Relaxed structures from a DFT study of gaseous Si(vinyl)Cl3; name: trichloro(vinyl)silane

They can include metastable forms and fragments. An ion may have rearranged or come apart. Learned potentials proposed many of the starting structures.

The neutral form of Si(vinyl)Cl3 (2 C, 3 Cl, 3 H and 1 Si atoms, singlet), relaxed in ωB97X-D3(BJ):
9
pbc="F F F"
Si -0.351 0.667 -0.942
C 0.726 -0.784 1.191
C -0.364 -0.47 0.498
H 1.7 -0.376 0.938
H 0.687 -1.461 2.039
H -1.322 -0.898 0.786
Cl -1.58 2.251 -0.605
Cl 1.525 1.362 -1.299
Cl -1.021 -0.291 -2.607

The cation of Si(vinyl)Cl3 (2 C, 3 Cl, 3 H and 1 Si atoms, charge +1, doublet), relaxed in ωB97X-D3(BJ):
9
pbc="F F F"
Si -0.07 0.491 -1.233
C 0.422 -0.498 1.438
C -0.453 -0.451 0.396
H 1.165 0.281 1.606
H 0.438 -1.356 2.112
H -1.437 -0.923 0.456
Cl -0.972 2.161 -0.564
Cl 1.894 0.702 -1.468
Cl -0.988 -0.407 -2.742

The anion of Si(vinyl)Cl3 (2 C, 3 Cl, 3 H and 1 Si atoms, charge -1, doublet), relaxed in ωB97X-D3(BJ):
9
pbc="F F F"
Si -0.455 0.722 -1.063
C 0.986 -0.839 0.892
C -0.176 -0.509 0.336
H 1.913 -0.361 0.591
H 1.05 -1.595 1.674
H -1.075 -1.025 0.671
Cl -1.571 2.274 -0.144
Cl 1.56 1.749 -1.03
Cl -2.234 -0.416 -1.927
